Relaxed crystal structures

K2TiP2 (Ibam), relaxed in HSEsol:
{"group": "Ibam", "cell": {"a": 7.035, "b": 12.871, "c": 6.282}, "sites": [["K", "8j", 0.1471, 0.348, 0], ["Ti", "4a", 0, 0, 0.25], ["P", "8j", 0.1792, 0.0962, 0]]}

KZnP (P63/mmc), relaxed in HSEsol:
{"group": "P6_3/mmc", "cell": {"a": 4.049, "c": 10.052}, "sites": [["K", "2a", 0, 0, 0], ["Zn", "2d", "1/3", "2/3", 0.75], ["P", "2c", "1/3", "2/3", 0.25]]}

KMgP (P4/nmm), relaxed in HSEsol:
{"group": "P4/nmm", "origin": 2, "cell": {"a": 4.412, "c": 7.51}, "sites": [["K", "2c", 0.25, 0.25, 0.6408], ["Mg", "2a", 0.75, 0.25, 0], ["P", "2c", 0.25, 0.25, 0.1867]]}

KCdP (P63/mmc), relaxed in HSEsol:
{"group": "P6_3/mmc", "cell": {"a": 4.352, "c": 9.918}, "sites": [["K", "2a", 0, 0, 0], ["Cd", "2d", "1/3", "2/3", 0.75], ["P", "2c", "1/3", "2/3", 0.25]]}

KCaP (P4/nmm), relaxed in HSEsol:
{"group": "P4/nmm", "origin": 2, "cell": {"a": 4.978, "c": 7.403}, "sites": [["K", "2c", 0.25, 0.25, 0.6207], ["Ca", "2a", 0.75, 0.25, 0], ["P", "2c", 0.25, 0.25, 0.1885]]}

CsKP3 (Fmmm), relaxed in HSEsol:
{"group": "Fmmm", "cell": {"a": 9.548, "b": 13.343, "c": 9.584}, "sites": [["Cs", "8i", 0, 0, 0.2909], ["K", "8f", 0.25, 0.25, 0.25], ["P", "8h", 0, 0.1621, 0], ["P", "16o", 0.1926, 0.08, 0]]}

Cs2P3 (Fmmm), relaxed in HSEsol:
{"group": "Fmmm", "cell": {"a": 9.363, "b": 15.018, "c": 9.891}, "sites": [["Cs", "8i", 0, 0, 0.2832], ["Cs", "8f", 0.25, 0.25, 0.25], ["P", "8h", 0, 0.1428, 0], ["P", "16o", 0.1972, 0.0711, 0]]}

KHgP (P63/mmc), relaxed in HSEsol:
{"group": "P6_3/mmc", "cell": {"a": 4.338, "c": 9.915}, "sites": [["K", "2a", 0, 0, 0], ["Hg", "2d", "1/3", "2/3", 0.75], ["P", "2c", "1/3", "2/3", 0.25]]}

KCdP (P-6m2), relaxed in HSEsol:
{"group": "P-6m2", "cell": {"a": 4.336, "c": 5.08}, "sites": [["K", "1a", 0, 0, 0], ["Cd", "1d", "1/3", "2/3", 0.5], ["P", "1f", "2/3", "1/3", 0.5]]}

KRh2P2 (I4/mmm), relaxed in HSEsol:
{"group": "I4/mmm", "cell": {"a": 3.855, "c": 13.043}, "sites": [["K", "2a", 0, 0, 0], ["Rh", "4d", 0, 0.5, 0.25], ["P", "4e", 0, 0, 0.3458]]}

KCdP (P4/nmm), relaxed in HSEsol:
{"group": "P4/nmm", "origin": 2, "cell": {"a": 4.417, "c": 7.689}, "sites": [["K", "2c", 0.25, 0.25, 0.6471], ["Cd", "2a", 0.75, 0.25, 0], ["P", "2c", 0.25, 0.25, 0.2012]]}

KCdP (Pnma), relaxed in HSEsol:
{"group": "Pnma", "cell": {"a": 7.99, "b": 4.545, "c": 7.636}, "sites": [["K", "4c", 0.0068, 0.25, 0.6654], ["Cd", "4c", 0.1527, 0.25, 0.0795], ["P", "4c", 0.3124, 0.25, 0.3923]]}
